Relaxed point defects in CoPt2CuPd4 (P4/mmm)

Each is one defect in a periodic cell, named by the atoms that it adds and removes. Nearby atoms may have rearranged, and its site needn't be the most stable one. Unless it was free, the lattice is the bulk crystal's, which may come from another functional.

One interstitial H atom (Co8Cu8HPd32Pt16, net moment 27.9 μB), relaxed in r2SCAN with the lattice free:
65
Lattice="0 -7.6842 0 7.6931 7.6842 0 -19.2328 -19.2105 15.4444" pbc="T T T"
Pt -1.921 -7.682 1.788
Pt 0.002 -5.761 1.79
Pt -1.921 -3.84 1.788
Pt 1.926 -3.84 1.788
Pt 0.002 -1.919 1.787
Pt 3.849 -1.919 1.789
Pt 1.926 0.002 1.788
Pt 3.849 1.923 1.784
Cu -3.844 -7.682 3.759
Pd -1.925 -5.761 3.757
Cu -3.844 -3.839 3.759
Cu 0.002 -3.838 3.759
Pd -1.921 -1.919 3.759
Pd 1.926 -1.919 3.759
Cu 0.002 0.001 3.759
Pd 1.93 1.923 3.757
Pd -5.759 -11.517 5.684
Pd -3.844 -9.603 5.691
Pd -5.759 -7.689 5.684
Pd -1.929 -7.689 5.684
Pd -3.844 -5.761 5.684
Pd 0.002 -5.761 5.662
Pd -1.929 -3.833 5.684
Pd 0.002 -1.919 5.686
H -7.691 -13.445 7.719
Pd -7.691 -11.509 7.719
Pd -3.844 -11.52 7.719
Pd -5.765 -9.603 7.719
Pd -1.924 -9.603 7.719
Pd -7.691 -7.697 7.719
Pd -3.844 -7.685 7.719
Pd -5.742 -5.761 7.719
Pd -1.946 -5.761 7.719
Pd -11.537 -17.287 9.748
Pd -9.623 -15.373 9.755
Pd -11.537 -13.445 9.754
Pd -7.691 -13.445 9.776
Pd -9.623 -11.517 9.755
Pd -5.759 -11.517 9.755
Pd -7.691 -9.603 9.752
Pd -5.759 -7.689 9.755
Pd -13.46 -17.287 11.68
Cu -11.537 -15.367 11.68
Pd -13.456 -13.445 11.682
Pd -9.618 -13.445 11.682
Cu -11.537 -11.524 11.68
Cu -7.691 -11.523 11.68
Pd -9.614 -9.603 11.68
Cu -7.691 -7.683 11.68
Pt -15.384 -21.129 13.649
Pt -13.46 -19.208 13.65
Pt -15.384 -17.287 13.651
Pt -11.537 -17.287 13.65
Pt -13.46 -15.366 13.65
Pt -9.614 -15.366 13.65
Pt -11.537 -13.445 13.655
Pt -9.614 -11.524 13.65
Co -19.23 -26.891 15.442
Co -17.308 -24.971 15.441
Co -19.23 -23.052 15.442
Co -15.384 -23.049 15.441
Co -17.306 -21.129 15.442
Co -13.462 -21.129 15.442
Co -15.384 -19.209 15.441
Co -13.459 -17.287 15.441
